Relaxed structures from a DFT study of the bcc Mo(110) / 7.5 F atoms per nm² / CsCl-type NiAl(110) junction

They can include metastable forms and reference structures, such as a clean host or a free molecule. Learned potentials proposed many of the starting structures, and made any amorphous part.

The stack (Al32F5Mo46Ni32), relaxed in r2SCAN under constraints:
115
Lattice="8.3887 0 0 -2.7962 7.9089 0 0 0 35" pbc="T T F"
Mo 0.932 1.318 6.5
Mo 3.728 1.318 6.5
Mo 6.525 1.318 6.5
Mo 0 3.954 6.5
Mo 2.796 3.954 6.5
Mo 5.592 3.954 6.5
Mo -0.932 6.591 6.5
Mo 1.864 6.591 6.5
Mo 4.66 6.591 6.5
Mo 0 0 8.679
Mo 2.796 0 8.679
Mo 5.592 0 8.679
Mo -0.932 2.636 8.679
Mo 1.864 2.636 8.679
Mo 4.66 2.636 8.679
Mo -1.864 5.273 8.679
Mo 0.932 5.273 8.679
Mo 3.728 5.273 8.679
Mo 6.518 1.322 10.847
Mo 0.934 1.32 10.867
Mo 3.743 1.308 10.855
Mo -0.009 3.964 10.882
Mo 2.799 3.956 10.863
Mo 5.595 3.957 10.88
Mo -0.935 6.585 10.874
Mo 1.861 6.589 10.867
Mo 4.661 6.593 10.864
Mo 8.378 0.024 13.011
Mo 1.879 2.629 12.977
Mo 4.687 2.644 13.041
Mo 3.733 5.269 13.038
Mo -0.934 2.66 13.079
Mo 0.912 5.25 13.083
Mo 6.511 5.288 13.107
Mo -0.005 7.874 13.061
Mo 2.798 7.89 13.056
Mo 0.997 1.35 15.125
Mo 3.743 1.319 15.146
Mo 2.855 3.919 15.117
Mo 6.473 1.276 15.178
Mo 0.037 3.835 15.156
Mo 1.918 6.618 15.242
Mo 4.667 6.608 15.246
Mo -1.029 6.711 15.208
Mo 5.519 4.034 15.314
F 0.076 5.594 16.711
F 6.921 3.957 17.09
Ni 3.436 5.063 17.17
Ni 2.947 0.36 17.291
Ni 4.423 2.486 17.282
Al 2.074 2.639 17.258
Mo 2.786 7.869 17.299
Ni 0.282 0.889 17.36
Al 6.84 2.288 17.614
Al 5.114 6.538 17.887
Al 1.318 5.637 18.052
F -1.68 6.124 18.556
F 0.375 4.245 18.761
Al 4.025 4.086 19.309
Al -1.274 7.734 19.34
Ni 7.428 0.655 19.479
Al 5.18 1.452 19.522
Ni 2.863 1.911 19.46
Al 0.518 2.576 19.515
F 5.895 4.164 19.549
Ni 3.274 6.376 19.479
Ni 1.084 7.437 19.514
Al 6.149 4.52 21.335
Al 1.452 5.825 21.297
Al 5.122 7.077 21.332
Ni 0.937 1.173 21.433
Al 3.275 0.579 21.538
Al 7.022 1.919 21.511
Al 2.348 3.208 21.467
Ni 2.837 7.858 21.464
Ni 4.635 2.547 21.633
Ni 3.771 5.125 21.617
Ni -0.865 6.507 21.586
Ni 0.056 3.854 21.714
Ni 7.48 0.534 23.509
Ni 6.547 3.218 23.536
Ni 1.884 4.529 23.539
Ni 5.617 5.838 23.496
Al 3.286 6.503 23.539
Ni 0.973 7.145 23.538
Al -1.377 7.813 23.548
Al 5.163 1.212 23.568
Ni 2.823 1.885 23.568
Al 0.495 2.504 23.584
Al 4.219 3.863 23.595
Al -0.441 5.2 23.589
Al 3.288 0.561 25.604
Ni 0.958 1.22 25.604
Al 7.016 1.879 25.604
Ni 4.686 2.538 25.604
Al 2.356 3.197 25.604
Ni 0.026 3.856 25.604
Al 6.084 4.515 25.604
Ni 3.754 5.174 25.604
Al 1.424 5.834 25.604
Ni -0.907 6.493 25.604
Al 5.152 7.152 25.604
Ni 2.822 7.811 25.604
Ni 7.482 0.561 27.658
Al 5.152 1.22 27.658
Ni 2.822 1.879 27.658
Al 0.492 2.538 27.658
Ni 6.55 3.197 27.658
Al 4.22 3.856 27.658
Ni 1.89 4.515 27.658
Al -0.44 5.174 27.658
Ni 5.618 5.834 27.658
Al 3.288 6.493 27.658
Ni 0.958 7.152 27.658
Al -1.373 7.811 27.658

The stack (Al32F5Mo46Ni32), relaxed in r2SCAN under constraints:
115
Lattice="8.3887 0 0 -2.7962 7.9089 0 0 0 35" pbc="T T F"
Mo 0.932 1.318 6.5
Mo 3.728 1.318 6.5
Mo 6.525 1.318 6.5
Mo 0 3.954 6.5
Mo 2.796 3.954 6.5
Mo 5.592 3.954 6.5
Mo -0.932 6.591 6.5
Mo 1.864 6.591 6.5
Mo 4.66 6.591 6.5
Mo 0 0 8.679
Mo 2.796 0 8.679
Mo 5.592 0 8.679
Mo -0.932 2.636 8.679
Mo 1.864 2.636 8.679
Mo 4.66 2.636 8.679
Mo -1.864 5.273 8.679
Mo 0.932 5.273 8.679
Mo 3.728 5.273 8.679
Mo 6.515 1.327 10.846
Mo 0.936 1.318 10.864
Mo 3.745 1.308 10.86
Mo -0.008 3.963 10.886
Mo 2.801 3.953 10.863
Mo 5.6 3.953 10.873
Mo -0.933 6.582 10.87
Mo 1.861 6.59 10.866
Mo 4.664 6.59 10.87
Mo 8.376 0.024 12.999
Mo 1.877 2.635 12.991
Mo 4.685 2.651 13.049
Mo 3.735 5.268 13.036
Mo 2.806 7.879 13.049
Mo -0.923 2.652 13.083
Mo 0.922 5.242 13.083
Mo 6.511 5.287 13.113
Mo -0.009 7.872 13.056
Mo 3.748 1.323 15.106
Mo 6.476 1.276 15.164
Mo 0.991 1.355 15.166
Mo 0.06 3.83 15.188
Mo 2.834 3.906 15.166
Mo 1.936 6.584 15.223
Mo -1.033 6.694 15.166
Mo 5.522 4.051 15.304
Mo 4.668 6.603 15.268
F 0.078 5.674 16.763
Ni 1.923 2.714 17.13
F 6.948 3.96 17.075
Ni 3.472 5.054 17.166
Ni 0.204 0.788 17.308
Ni 4.37 2.515 17.28
Mo 2.818 7.834 17.278
Al 2.906 0.51 17.428
Al 6.795 2.285 17.588
Al 5.108 6.495 17.934
Al 1.353 5.468 18.063
F -1.676 6.117 18.581
F 0.273 4.262 18.91
Al 0.596 2.493 19.268
Al 3.994 4.073 19.302
Ni 7.412 0.655 19.479
Al 5.154 1.418 19.503
Ni 2.865 1.921 19.491
Ni 3.22 6.375 19.478
Ni 1.016 7.407 19.469
Al -1.377 7.675 19.511
F 5.868 4.166 19.565
Al 6.086 4.559 21.347
Al 1.413 5.861 21.321
Ni 0.88 1.271 21.404
Al 5.071 7.114 21.379
Al 3.229 0.596 21.527
Al 6.979 1.947 21.489
Al 2.297 3.236 21.47
Ni 2.793 7.879 21.461
Ni 4.586 2.564 21.612
Ni 3.723 5.145 21.618
Ni -0.905 6.521 21.621
Ni 0.002 3.896 21.709
Ni 7.431 0.572 23.521
Ni 6.494 3.241 23.522
Ni 1.841 4.557 23.543
Ni 5.568 5.864 23.515
Al 3.237 6.533 23.54
Ni 0.918 7.175 23.541
Al -1.432 7.852 23.545
Al 5.112 1.24 23.561
Ni 2.772 1.911 23.57
Al 0.444 2.541 23.577
Al 4.171 3.885 23.591
Al -0.487 5.218 23.6
Al 3.239 0.59 25.604
Ni 0.909 1.249 25.604
Al 6.967 1.908 25.604
Ni 4.637 2.567 25.604
Al 2.307 3.227 25.604
Ni -0.023 3.886 25.604
Al 6.035 4.545 25.604
Ni 3.705 5.204 25.604
Al 1.375 5.863 25.604
Ni -0.955 6.522 25.604
Al 5.103 7.181 25.604
Ni 2.773 7.84 25.604
Ni 7.433 0.59 27.659
Al 5.103 1.249 27.659
Ni 2.773 1.908 27.659
Al 0.443 2.567 27.659
Ni 6.501 3.227 27.659
Al 4.171 3.886 27.659
Ni 1.841 4.545 27.659
Al -0.489 5.204 27.659
Ni 5.569 5.863 27.659
Al 3.239 6.522 27.659
Ni 0.909 7.181 27.659
Al -1.421 7.84 27.659

The stack (Al32F5Mo46Ni32), relaxed in r2SCAN under constraints:
115
Lattice="8.3887 0 0 -2.7962 7.9089 0 0 0 35" pbc="T T F"
Mo 0.932 1.318 6.5
Mo 3.728 1.318 6.5
Mo 6.525 1.318 6.5
Mo 0 3.954 6.5
Mo 2.796 3.954 6.5
Mo 5.592 3.954 6.5
Mo -0.932 6.591 6.5
Mo 1.864 6.591 6.5
Mo 4.66 6.591 6.5
Mo 0 0 8.679
Mo 2.796 0 8.679
Mo 5.592 0 8.679
Mo -0.932 2.636 8.679
Mo 1.864 2.636 8.679
Mo 4.66 2.636 8.679
Mo -1.864 5.273 8.679
Mo 0.932 5.273 8.679
Mo 3.728 5.273 8.679
Mo 6.515 1.329 10.846
Mo 0.936 1.32 10.863
Mo 3.746 1.308 10.86
Mo -0.009 3.964 10.885
Mo 2.801 3.953 10.862
Mo 5.6 3.954 10.873
Mo -0.934 6.583 10.87
Mo 1.86 6.59 10.867
Mo 4.663 6.592 10.87
Mo 8.375 0.028 13
Mo 1.879 2.637 12.992
Mo 4.687 2.653 13.049
Mo 3.734 5.27 13.037
Mo 2.806 7.882 13.048
Mo -0.922 2.656 13.084
Mo 0.921 5.242 13.084
Mo 6.509 5.291 13.114
Mo -0.009 7.874 13.055
Mo 3.746 1.325 15.107
Mo 6.475 1.278 15.163
Mo 0.99 1.358 15.167
Mo 0.059 3.835 15.186
Mo 2.835 3.91 15.167
Mo 1.933 6.588 15.221
Mo -1.035 6.697 15.166
Mo 5.52 4.055 15.305
Mo 4.663 6.606 15.268
F 0.061 5.681 16.769
Ni 1.909 2.731 17.132
F 6.928 3.967 17.083
Ni 3.454 5.069 17.167
Ni 0.201 0.799 17.311
Ni 4.354 2.529 17.28
Mo 2.802 7.847 17.276
Al 2.889 0.527 17.431
Al 6.788 2.291 17.584
Al 5.091 6.509 17.938
Al 1.336 5.49 18.066
F -1.695 6.127 18.589
F 0.262 4.278 18.912
Al 0.583 2.51 19.268
Al 3.966 4.091 19.305
Ni 7.399 0.675 19.479
Al 5.142 1.436 19.5
Ni 2.851 1.94 19.496
Ni 3.202 6.395 19.48
Ni 1 7.427 19.47
Al -1.394 7.689 19.513
F 5.837 4.182 19.572
Al 1.39 5.879 21.324
Ni 0.863 1.288 21.404
Al 6.064 4.578 21.35
Al 5.052 7.134 21.383
Al 3.21 0.612 21.529
Al 6.961 1.964 21.49
Al 2.277 3.254 21.473
Ni 2.774 7.896 21.461
Ni 4.567 2.578 21.615
Ni 3.7 5.166 21.622
Ni -0.928 6.537 21.626
Ni -0.02 3.917 21.714
Ni 7.406 0.588 23.525
Ni 6.471 3.256 23.523
Ni 1.817 4.574 23.545
Ni 5.543 5.881 23.519
Al 3.212 6.549 23.542
Ni 0.892 7.191 23.545
Al -1.456 7.868 23.547
Al 5.088 1.255 23.562
Ni 2.748 1.926 23.57
Al 0.421 2.556 23.579
Al 4.147 3.9 23.592
Al -0.512 5.234 23.604
Al 3.212 0.605 25.605
Ni 0.882 1.264 25.605
Al 6.941 1.923 25.605
Ni 4.61 2.582 25.605
Al 2.28 3.241 25.605
Ni -0.05 3.9 25.605
Al 6.009 4.559 25.605
Ni 3.678 5.218 25.605
Al 1.348 5.877 25.605
Ni -0.982 6.536 25.605
Al 5.076 7.195 25.605
Ni 2.746 7.855 25.605
Ni 7.407 0.605 27.66
Al 5.076 1.264 27.66
Ni 2.746 1.923 27.66
Al 0.416 2.582 27.66
Ni 6.475 3.241 27.66
Al 4.144 3.9 27.66
Ni 1.814 4.559 27.66
Al -0.516 5.218 27.66
Ni 5.543 5.877 27.66
Al 3.212 6.536 27.66
Ni 0.882 7.195 27.66
Al -1.448 7.855 27.66

The stack (Al33F5Mo46Ni33), relaxed in r2SCAN under constraints:
117
Lattice="8.3887 0 0 -2.7962 7.9089 0 0 0 35" pbc="T T F"
Mo 0.932 1.318 6.5
Mo 3.728 1.318 6.5
Mo 6.525 1.318 6.5
Mo 0 3.954 6.5
Mo 2.796 3.954 6.5
Mo 5.592 3.954 6.5
Mo -0.932 6.591 6.5
Mo 1.864 6.591 6.5
Mo 4.66 6.591 6.5
Mo 0 0 8.679
Mo 2.796 0 8.679
Mo 5.592 0 8.679
Mo -0.932 2.636 8.679
Mo 1.864 2.636 8.679
Mo 4.66 2.636 8.679
Mo -1.864 5.273 8.679
Mo 0.932 5.273 8.679
Mo 3.728 5.273 8.679
Mo 0.937 1.314 10.863
Mo 3.743 1.305 10.857
Mo 6.516 1.328 10.853
Mo -0.008 3.962 10.886
Mo 2.799 3.95 10.863
Mo 5.599 3.952 10.876
Mo -0.935 6.581 10.871
Mo 1.856 6.595 10.858
Mo 4.66 6.593 10.871
Mo -0.003 0.027 13.006
Mo 1.882 2.627 12.994
Mo 3.719 5.277 13.019
Mo -0.907 2.639 13.084
Mo 4.674 2.654 13.06
Mo 0.926 5.247 13.074
Mo 6.512 5.285 13.104
Mo -0.017 7.885 13.066
Mo 2.808 7.896 13.055
Mo 3.715 1.309 15.148
Mo 6.485 1.241 15.17
Mo 0.994 1.35 15.247
Mo 0.127 3.845 15.168
Mo 2.786 3.879 15.178
Mo 5.467 4.026 15.202
Mo 1.942 6.603 15.18
Mo -1.042 6.711 15.18
Mo 4.686 6.606 15.262
F 6.939 3.77 16.732
F -0.051 5.584 16.759
Ni 3.628 5.029 17.095
Ni 4.416 2.42 17.302
Ni 1.907 2.837 17.348
Mo 2.839 7.802 17.285
Ni 0.289 0.707 17.444
Al 2.878 0.484 17.534
Al 6.829 2.211 17.666
Al 1.468 5.472 17.748
Al 5.153 6.472 17.993
F -1.746 5.601 18.48
F -0.937 3.414 18.908
Al 3.932 3.933 19.168
Al 0.516 2.363 19.51
Ni 3.227 6.292 19.491
Ni 7.386 0.42 19.599
Al 5.077 1.172 19.584
Ni 0.876 7.087 19.569
Ni 2.849 1.868 19.665
Al -0.55 5.098 19.745
Al -1.438 7.778 19.669
Ni 1.719 4.396 19.83
F 5.538 4.152 19.945
Al 4.982 6.952 21.531
Al 6.884 1.759 21.641
Ni 2.714 7.688 21.563
Al 3.142 0.43 21.671
Ni 0.767 1.091 21.658
Al 2.221 3.037 21.723
Al 5.916 4.369 21.724
Al 1.292 5.771 21.693
Ni -1.054 6.357 21.714
Ni 4.523 2.336 21.791
Ni -0.087 3.767 21.777
Ni 3.53 5.041 21.753
Ni 7.308 0.403 23.703
Al 4.994 1.051 23.737
Al 0.323 2.382 23.749
Ni 6.384 3.04 23.708
Al 4.046 3.714 23.749
Ni 5.415 5.712 23.7
Al 3.104 6.371 23.729
Ni 0.753 7.011 23.741
Al -1.564 7.677 23.728
Ni 2.658 1.72 23.759
Ni 1.706 4.386 23.756
Al -0.627 5.041 23.768
Al 3.112 0.419 25.789
Ni 0.782 1.078 25.789
Al 6.841 1.737 25.789
Ni 4.51 2.396 25.789
Al 2.18 3.055 25.789
Ni -0.15 3.714 25.789
Al 5.909 4.373 25.789
Ni 3.578 5.032 25.789
Al 1.248 5.691 25.789
Ni -1.082 6.35 25.789
Al 4.976 7.009 25.789
Ni 2.646 7.669 25.789
Ni 7.307 0.419 27.844
Al 4.976 1.078 27.844
Ni 2.646 1.737 27.844
Al 0.316 2.396 27.844
Ni 6.375 3.055 27.844
Al 4.044 3.714 27.844
Ni 1.714 4.373 27.844
Al -0.616 5.032 27.844
Ni 5.443 5.691 27.844
Al 3.112 6.35 27.844
Ni 0.782 7.009 27.844
Al -1.548 7.669 27.844

The stack (Al31F5Mo46Ni31), relaxed in r2SCAN under constraints:
113
Lattice="8.3887 0 0 -2.7962 7.9089 0 0 0 35" pbc="T T F"
Mo 0.932 1.318 6.5
Mo 3.728 1.318 6.5
Mo 6.525 1.318 6.5
Mo 0 3.954 6.5
Mo 2.796 3.954 6.5
Mo 5.592 3.954 6.5
Mo -0.932 6.591 6.5
Mo 1.864 6.591 6.5
Mo 4.66 6.591 6.5
Mo 0 0 8.679
Mo 2.796 0 8.679
Mo 5.592 0 8.679
Mo -0.932 2.636 8.679
Mo 1.864 2.636 8.679
Mo 4.66 2.636 8.679
Mo -1.864 5.273 8.679
Mo 0.932 5.273 8.679
Mo 3.728 5.273 8.679
Mo 0.934 1.316 10.861
Mo 3.74 1.308 10.863
Mo 6.512 1.322 10.861
Mo -0.008 3.956 10.877
Mo 2.794 3.955 10.863
Mo 5.592 3.955 10.864
Mo -0.934 6.581 10.874
Mo 1.861 6.585 10.86
Mo 4.663 6.588 10.874
Mo 0.002 0.013 13.028
Mo 1.871 2.64 13.01
Mo 3.729 5.278 13.047
Mo 0.004 7.882 13.041
Mo 2.819 7.893 13.047
Mo -0.927 2.642 13.062
Mo 4.659 2.662 13.05
Mo -1.868 5.293 13.09
Mo 0.924 5.25 13.074
Mo 0.999 1.318 15.129
Mo 3.727 1.291 15.137
Mo 6.474 1.348 15.164
Mo 0.053 3.883 15.204
Mo 2.796 3.931 15.193
Mo 5.517 3.963 15.238
Mo -1.003 6.574 15.193
Mo 1.888 6.603 15.181
Mo 4.736 6.621 15.293
F -0.318 5.24 16.947
Ni -0.139 0.853 17.142
Ni 1.846 2.642 17.129
Ni 3.732 5.161 17.126
Mo 3.041 7.735 17.219
Ni 4.347 2.555 17.258
Al 2.812 0.395 17.46
Al 6.643 2.574 17.513
Al 1.422 5.158 17.558
Al 5.529 6.524 18.163
F -1.071 7.096 18.293
F -0.78 3.539 18.667
Al 0.449 2.264 19.118
Al 3.812 4.03 19.21
F 0.781 5.522 19.193
Al 4.905 1.167 19.329
F 6.073 5.209 19.298
Ni 3.253 6.39 19.329
Ni 7.209 0.561 19.368
Ni 2.734 1.991 19.362
Al 1.182 5.823 21.008
Al 5.915 4.578 21.15
Al 3.051 0.554 21.277
Ni 0.716 1.222 21.29
Al 6.782 1.925 21.314
Ni 4.444 2.633 21.295
Al 2.084 3.212 21.331
Al 4.92 7.146 21.285
Ni 2.614 7.779 21.346
Ni 3.517 5.145 21.438
Ni -0.198 3.873 21.567
Ni -1.115 6.524 21.565
Al 4.91 1.234 23.35
Ni 0.746 7.162 23.348
Ni 7.229 0.564 23.385
Ni 2.586 1.881 23.364
Al 0.256 2.518 23.418
Ni 6.3 3.209 23.374
Al 3.984 3.85 23.402
Ni 1.66 4.537 23.378
Al -0.675 5.191 23.439
Ni 5.375 5.833 23.356
Al 3.05 6.503 23.392
Al -1.619 7.843 23.414
Al 3.043 0.567 25.434
Ni 0.713 1.226 25.434
Al 6.771 1.885 25.434
Ni 4.441 2.544 25.434
Al 2.111 3.203 25.434
Ni -0.219 3.863 25.434
Al 5.839 4.522 25.434
Ni 3.509 5.181 25.434
Al 1.179 5.84 25.434
Ni -1.151 6.499 25.434
Al 4.907 7.158 25.434
Ni 2.577 7.817 25.434
Ni 7.237 0.567 27.489
Al 4.907 1.226 27.489
Ni 2.577 1.885 27.489
Al 0.247 2.544 27.489
Ni 6.305 3.203 27.489
Al 3.975 3.863 27.489
Ni 1.645 4.522 27.489
Al -0.685 5.181 27.489
Ni 5.373 5.84 27.489
Al 3.043 6.499 27.489
Ni 0.713 7.158 27.489
Al -1.617 7.817 27.489

The stack (Al33F5Mo45Ni33), relaxed in r2SCAN under constraints:
116
Lattice="8.3887 0 0 -2.7962 7.9089 0 0 0 35" pbc="T T F"
Mo 0.932 1.318 6.5
Mo 3.728 1.318 6.5
Mo 6.525 1.318 6.5
Mo 0 3.954 6.5
Mo 2.796 3.954 6.5
Mo 5.592 3.954 6.5
Mo -0.932 6.591 6.5
Mo 1.864 6.591 6.5
Mo 4.66 6.591 6.5
Mo 0 0 8.679
Mo 2.796 0 8.679
Mo 5.592 0 8.679
Mo -0.932 2.636 8.679
Mo 1.864 2.636 8.679
Mo 4.66 2.636 8.679
Mo -1.864 5.273 8.679
Mo 0.932 5.273 8.679
Mo 3.728 5.273 8.679
Mo 0.926 1.32 10.877
Mo 3.738 1.31 10.851
Mo 6.522 1.318 10.855
Mo -0.002 3.96 10.871
Mo 2.794 3.951 10.863
Mo 5.597 3.952 10.872
Mo -0.933 6.588 10.868
Mo 1.866 6.595 10.875
Mo 4.66 6.595 10.866
Mo -0.006 0.02 13.035
Mo 1.869 2.622 13.009
Mo 4.681 2.628 13.049
Mo 3.741 5.261 13.037
Mo -0.938 2.655 13.089
Mo -1.855 5.297 13.057
Mo 0.921 5.261 13.071
Mo -0.019 7.896 13.054
Mo 2.791 7.901 13.061
Mo -0.003 3.884 15.123
Mo 2.798 3.95 15.123
Mo 4.624 6.539 15.125
Mo -0.933 6.695 15.11
Mo 0.94 1.362 15.245
Mo 3.759 1.354 15.172
Mo 1.934 6.628 15.2
Mo 6.548 1.292 15.275
Mo 5.456 3.818 15.291
F -1.384 4.786 16.702
Ni 3.418 5.28 17.2
Ni 4.927 0.403 17.309
Al 2.551 0.693 17.437
Al 1.703 3.251 17.371
F -0.313 6.732 17.37
Ni 6.422 2.275 17.541
Ni 4.081 2.833 17.51
Al 4.285 7.499 17.545
Ni 0.241 1.364 17.687
Al 5.63 4.794 17.95
Al 1.288 6.133 18.075
F 0.474 4.44 18.205
F -2.052 6.176 18.845
Al 4.407 1.172 19.492
Ni 2.059 1.969 19.476
Al -0.303 2.969 19.482
Al 3.397 4.189 19.502
Ni 3.082 6.631 19.489
Ni 6.846 0.9 19.577
F 0.342 6.273 19.625
Al -2.127 7.831 19.612
Ni 5.681 3.208 19.67
Al 0.647 6.007 21.388
Al 2.546 0.715 21.542
Ni 3.892 2.698 21.491
Al 1.573 3.402 21.484
Al 5.333 4.729 21.503
Al 4.387 7.307 21.529
Ni 4.908 0.063 21.639
Ni 0.217 1.4 21.552
Al 6.254 2.051 21.645
Ni -0.775 4.026 21.652
Ni 2.967 5.358 21.653
Ni -1.693 6.718 21.823
Ni 6.717 0.726 23.643
Al 4.388 1.407 23.62
Ni 2.071 2.074 23.574
Al -0.257 2.716 23.633
Al 3.469 4.024 23.608
Ni 1.139 4.699 23.576
Ni 4.858 6.012 23.63
Ni 0.209 7.319 23.589
Al 0.663 0.122 23.68
Ni 5.8 3.385 23.658
Al -1.187 5.338 23.669
Al 2.528 6.668 23.651
Ni 4.864 0.085 25.681
Al 2.534 0.744 25.681
Ni 0.204 1.403 25.681
Al 6.262 2.062 25.681
Ni 3.932 2.722 25.681
Al 1.602 3.381 25.681
Ni -0.728 4.04 25.681
Al 5.33 4.699 25.681
Ni 3 5.358 25.681
Al 0.67 6.017 25.681
Ni -1.66 6.676 25.681
Al 4.398 7.335 25.681
Al 0.67 0.085 27.736
Ni 6.728 0.744 27.736
Al 4.398 1.403 27.736
Ni 2.068 2.062 27.736
Al -0.262 2.722 27.736
Ni 5.796 3.381 27.736
Al 3.466 4.04 27.736
Ni 1.136 4.699 27.736
Al -1.194 5.358 27.736
Ni 4.864 6.017 27.736
Al 2.534 6.676 27.736
Ni 0.204 7.335 27.736

The stack (Al32F5Mo45Ni32), relaxed in r2SCAN under constraints:
114
Lattice="8.3887 0 0 -2.7962 7.9089 0 0 0 35" pbc="T T F"
Mo 0.932 1.318 6.5
Mo 3.728 1.318 6.5
Mo 6.525 1.318 6.5
Mo 0 3.954 6.5
Mo 2.796 3.954 6.5
Mo 5.592 3.954 6.5
Mo -0.932 6.591 6.5
Mo 1.864 6.591 6.5
Mo 4.66 6.591 6.5
Mo 0 0 8.679
Mo 2.796 0 8.679
Mo 5.592 0 8.679
Mo -0.932 2.636 8.679
Mo 1.864 2.636 8.679
Mo 4.66 2.636 8.679
Mo -1.864 5.273 8.679
Mo 0.932 5.273 8.679
Mo 3.728 5.273 8.679
Mo 0.925 1.323 10.868
Mo 3.736 1.315 10.863
Mo 6.514 1.327 10.855
Mo -0.005 3.959 10.87
Mo 2.801 3.956 10.872
Mo 5.596 3.95 10.866
Mo -0.927 6.591 10.869
Mo 1.861 6.586 10.875
Mo 4.662 6.587 10.863
Mo 8.377 0.001 13.005
Mo 1.875 2.636 13.019
Mo 2.802 7.895 13.047
Mo 4.664 2.617 13.082
Mo -0.924 2.661 13.08
Mo -1.858 5.286 13.069
Mo 0.929 5.27 13.073
Mo 3.742 5.273 13.059
Mo -0.006 7.892 13.05
Mo 0.944 1.292 15.128
Mo 1.913 6.578 15.14
Mo -0.992 6.655 15.121
Mo 6.564 1.306 15.188
Mo 3.797 1.384 15.175
Mo -0.023 3.83 15.197
Mo 2.772 3.933 15.165
Mo 4.699 6.601 15.204
Mo 5.591 3.994 15.251
F 0.277 6.528 16.833
Ni 3.413 5.414 17.082
Al 2.052 2.345 17.235
Ni 6.46 2.585 17.329
Ni 4.226 3.097 17.278
Al 3.477 7.813 17.445
Ni -0.006 1.262 17.477
Al 5.685 5.085 17.75
F 4.4 0.077 18.069
F 0.275 4.466 18.106
Al 1.393 5.886 18.063
F -1.665 6.406 18.378
Al -0.327 3.099 19.201
Al 4.25 1.443 19.284
Al 3.28 4.068 19.291
Ni 3.905 6.349 19.37
Al -2.244 7.793 19.415
Ni 6.784 1.024 19.498
Ni 1.815 1.997 19.513
Ni 5.654 3.363 19.482
F 0.552 6.378 19.514
Al 5.208 4.898 21.256
Al 0.532 6.126 21.31
Al 2.45 0.8 21.432
Ni 3.796 2.82 21.373
Al 1.458 3.518 21.364
Al 4.279 7.454 21.44
Ni 4.801 0.24 21.493
Ni 0.117 1.517 21.462
Al 6.149 2.196 21.488
Ni -0.894 4.148 21.47
Ni 2.862 5.461 21.499
Ni -1.785 6.811 21.646
Ni 1.972 2.195 23.448
Ni 1.044 4.823 23.425
Al 0.574 0.231 23.533
Ni 6.634 0.869 23.5
Al 4.295 1.533 23.485
Al -0.36 2.851 23.487
Ni 5.687 3.521 23.488
Al 3.371 4.156 23.464
Al -1.285 5.457 23.514
Ni 4.777 6.126 23.489
Al 2.441 6.795 23.489
Ni 0.123 7.442 23.47
Ni 4.773 0.21 25.536
Al 2.443 0.869 25.536
Ni 0.112 1.529 25.536
Al 6.171 2.188 25.536
Ni 3.841 2.847 25.536
Al 1.51 3.506 25.536
Ni -0.82 4.165 25.536
Al 5.239 4.824 25.536
Ni 2.909 5.483 25.536
Al 0.578 6.142 25.536
Ni -1.752 6.801 25.536
Al 4.307 7.46 25.536
Al 0.578 0.21 27.591
Ni 6.637 0.869 27.591
Al 4.307 1.529 27.591
Ni 1.976 2.188 27.591
Al -0.354 2.847 27.591
Ni 5.705 3.506 27.591
Al 3.375 4.165 27.591
Ni 1.044 4.824 27.591
Al -1.286 5.483 27.591
Ni 4.773 6.142 27.591
Al 2.443 6.801 27.591
Ni 0.112 7.46 27.591
